Relaxed structures: Fm-3m Al(100) on Fm-3m MnS(100)

13 cells of Al(100) on 4 of MnS(100), with [05-1] along [001]; the film is strained by +1.7% and +1.2% in the plane and −1.4% along its normal. The learned potential PET-MAD placed the film on the substrate, for up to three pairs of terminations. DFT then relaxed up to 6 Å on each side of the interface, with the rest of the substrate held and the rest of the film rigid, and the same atoms of each slab alone.

The interface (Al78Mn56S56), relaxed in r2SCAN+rVV10:
190
Lattice="7.2921 7.261 0 -7.2921 7.261 0 0 0 43.2" pbc="T T F"
S -1.824 5.382 7.389
S 1.822 5.382 7.389
S -5.47 9.01 7.389
S -1.824 9.01 7.389
S 1.822 9.01 7.389
S 5.468 9.01 7.389
S -1.824 12.643 7.389
S 1.822 12.643 7.389
Mn -0.002 3.568 7.576
Mn -3.648 7.199 7.574
Mn -0.002 7.199 7.574
Mn 3.644 7.199 7.574
Mn -3.648 10.829 7.576
Mn -0.002 10.829 7.576
Mn 3.644 10.829 7.576
Mn -0.002 14.46 7.574
Mn -1.824 5.384 10.008
Mn 1.822 5.384 10.008
Mn -5.47 9.015 10.008
Mn -1.824 9.015 10.008
Mn 1.822 9.015 10.008
Mn 5.468 9.015 10.008
Mn -1.824 12.645 10.008
Mn 1.822 12.645 10.008
S 0 3.567 10.092
S -3.646 7.198 10.09
S 0 7.198 10.09
S 3.646 7.198 10.09
S -3.647 10.828 10.092
S 0 10.828 10.092
S 3.646 10.828 10.092
S 0 14.459 10.09
Mn 0 3.568 12.664
S -1.823 5.383 12.664
S 1.823 5.383 12.664
Mn -3.646 7.199 12.664
Mn 0 7.199 12.664
Mn 3.646 7.199 12.664
S -5.469 9.014 12.664
S -1.823 9.014 12.664
S 1.823 9.014 12.664
S 5.469 9.014 12.664
Mn -3.646 10.829 12.664
Mn 0 10.829 12.664
Mn 3.646 10.829 12.664
S -1.823 12.644 12.664
S 1.823 12.644 12.664
Mn 0 14.46 12.664
S 0 3.584 15.237
Mn -1.823 5.399 15.237
Mn 1.823 5.399 15.237
S -3.646 7.214 15.237
S 0 7.214 15.237
S 3.646 7.214 15.237
Mn -5.469 9.029 15.237
Mn -1.823 9.03 15.237
Mn 1.823 9.029 15.237
Mn 5.469 9.029 15.237
S -3.646 10.845 15.237
S 0 10.845 15.237
S 3.646 10.845 15.237
Mn -1.823 12.66 15.237
Mn 1.823 12.66 15.237
S 0 14.475 15.237
Mn 0 3.599 17.809
S -1.823 5.415 17.809
S 1.823 5.415 17.809
Mn -3.646 7.23 17.809
Mn 0 7.23 17.809
Mn 3.646 7.23 17.809
S -5.469 9.045 17.809
S -1.823 9.045 17.809
S 1.823 9.045 17.809
S 5.469 9.045 17.809
Mn -3.646 10.86 17.809
Mn 0 10.86 17.809
Mn 3.646 10.86 17.809
S -1.823 12.676 17.809
S 1.823 12.676 17.809
Mn 0 14.491 17.809
S 0.009 3.64 20.424
Mn -1.826 5.403 20.418
Mn 1.838 5.41 20.413
S -3.602 7.222 20.417
S 0.003 7.228 20.42
S 3.605 7.233 20.419
Mn -5.466 9.044 20.411
Mn -1.827 9.043 20.42
Mn 5.471 9.049 20.411
Mn 1.824 9.052 20.417
S -0.004 10.817 20.416
S -3.646 10.858 20.426
S 3.649 10.858 20.426
Mn -1.818 12.682 20.412
Mn 1.818 12.68 20.41
S 0 14.489 20.384
Mn -0.001 7.254 22.94
S -5.457 9.068 22.908
S 5.456 9.061 22.908
S -1.831 12.677 22.907
S 1.842 12.681 22.904
Mn 0.004 0.003 22.998
Mn -0.003 3.552 23.013
Mn -3.709 7.258 23.013
Mn 3.714 7.257 23.015
Mn -3.638 10.886 23.04
Mn 3.642 10.886 23.043
Mn 0.005 10.962 23.017
S -1.784 5.44 23.112
S 1.809 5.461 23.125
S -1.803 9.027 23.113
S 1.792 9.045 23.119
Al -1.136 5.549 25.646
Al 1.696 6.054 25.646
Al 1.184 8.878 25.649
Al -1.64 8.368 25.655
Al -0.45 2.804 25.864
Al 2.349 3.262 25.863
Al -3.939 4.908 25.863
Al 4.449 6.731 25.864
Al -4.394 7.69 25.868
Al 3.991 9.512 25.855
Al -2.282 11.161 25.863
Al 0.505 11.624 25.875
Al 0.025 14.473 25.881
Al 0.029 7.209 27.747
Al 1.165 1.628 27.804
Al -2.194 3.877 27.803
Al 0.6 4.462 27.775
Al 3.375 4.998 27.806
Al -5.579 6.083 27.807
Al -2.731 6.645 27.776
Al 2.789 7.775 27.776
Al 5.634 8.341 27.803
Al -3.317 9.426 27.807
Al -0.541 9.958 27.781
Al 2.252 10.54 27.806
Al -1.108 12.796 27.809
Al -0.526 2.747 29.778
Al 2.274 3.305 29.773
Al -3.892 4.976 29.77
Al -1.081 5.541 29.761
Al 1.706 6.102 29.763
Al 4.511 6.657 29.78
Al -4.451 7.765 29.779
Al -1.647 8.317 29.764
Al 1.14 8.879 29.762
Al 3.952 9.445 29.77
Al -2.215 11.116 29.774
Al 0.585 11.674 29.78
Al 0.03 14.472 29.786
Al 1.152 1.625 31.729
Al -2.214 3.859 31.729
Al 0.591 4.418 31.729
Al 3.395 4.976 31.729
Al -5.58 6.093 31.729
Al -2.775 6.652 31.729
Al 0.03 7.21 31.729
Al 2.834 7.769 31.729
Al 5.639 8.327 31.729
Al -3.336 9.444 31.729
Al -0.531 10.003 31.729
Al 2.274 10.561 31.729
Al -1.092 12.796 31.729
Al -0.533 2.741 33.718
Al 2.272 3.299 33.718
Al -3.898 4.975 33.718
Al -1.094 5.534 33.718
Al 1.711 6.092 33.718
Al 4.516 6.651 33.718
Al -4.459 7.768 33.718
Al -1.655 8.326 33.718
Al 1.15 8.885 33.718
Al 3.955 9.443 33.718
Al -2.216 11.119 33.718
Al 0.589 11.677 33.718
Al 0.028 14.47 33.718
Al 1.15 1.622 35.725
Al -2.216 3.857 35.725
Al 0.589 4.415 35.725
Al 3.394 4.974 35.725
Al -5.581 6.091 35.725
Al -2.777 6.649 35.725
Al 0.028 7.208 35.725
Al 2.833 7.766 35.725
Al 5.637 8.325 35.725
Al -3.338 9.442 35.725
Al -0.533 10 35.725
Al 2.272 10.559 35.725
Al -1.094 12.793 35.725

The strained slab of Fm-3m Al(100) alone (Al78), relaxed in r2SCAN+rVV10:
78
Lattice="7.2921 7.261 0 -7.2921 7.261 0 0 0 23.04" pbc="T T F"
Al -0.527 2.74 6.576
Al 2.277 3.299 6.576
Al -3.893 4.975 6.576
Al -1.088 5.533 6.576
Al 1.717 6.092 6.576
Al 4.521 6.65 6.576
Al -4.454 7.767 6.576
Al -1.649 8.326 6.576
Al 1.156 8.884 6.576
Al 3.96 9.443 6.576
Al -2.21 11.119 6.576
Al 0.595 11.677 6.576
Al 0.034 14.47 6.576
Al 1.156 1.624 8.57
Al -2.21 3.858 8.57
Al 0.595 4.417 8.57
Al 3.4 4.975 8.57
Al -5.575 6.092 8.57
Al -2.771 6.651 8.57
Al 0.034 7.209 8.57
Al 2.839 7.768 8.57
Al 5.643 8.326 8.57
Al -3.331 9.443 8.57
Al -0.527 10.002 8.57
Al 2.278 10.56 8.57
Al -1.088 12.795 8.57
Al -0.526 2.741 10.556
Al 2.278 3.3 10.556
Al -3.892 4.976 10.556
Al -1.087 5.534 10.556
Al 1.717 6.093 10.556
Al 4.522 6.651 10.556
Al -4.453 7.768 10.556
Al -1.648 8.327 10.556
Al 1.156 8.885 10.556
Al 3.961 9.444 10.556
Al -2.209 11.119 10.556
Al 0.595 11.678 10.556
Al 0.034 14.471 10.556
Al 1.157 1.625 12.518
Al -2.209 3.859 12.518
Al 0.596 4.418 12.518
Al 3.4 4.976 12.518
Al -5.574 6.093 12.518
Al -2.77 6.652 12.518
Al 0.035 7.21 12.518
Al 2.839 7.769 12.518
Al 5.644 8.327 12.518
Al -3.331 9.444 12.518
Al -0.526 10.003 12.518
Al 2.279 10.561 12.518
Al -1.087 12.796 12.518
Al -0.528 2.741 14.508
Al 2.277 3.299 14.508
Al -3.893 4.975 14.508
Al -1.089 5.533 14.508
Al 1.716 6.092 14.508
Al 4.521 6.651 14.508
Al -4.454 7.768 14.508
Al -1.65 8.326 14.508
Al 1.155 8.885 14.508
Al 3.96 9.443 14.508
Al -2.211 11.119 14.508
Al 0.594 11.677 14.508
Al 0.033 14.47 14.508
Al 1.155 1.622 16.514
Al -2.211 3.857 16.514
Al 0.594 4.415 16.514
Al 3.399 4.974 16.514
Al -5.576 6.091 16.514
Al -2.772 6.649 16.514
Al 0.033 7.208 16.514
Al 2.838 7.766 16.514
Al 5.642 8.325 16.514
Al -3.333 9.442 16.514
Al -0.528 10 16.514
Al 2.277 10.559 16.514
Al -1.089 12.793 16.514
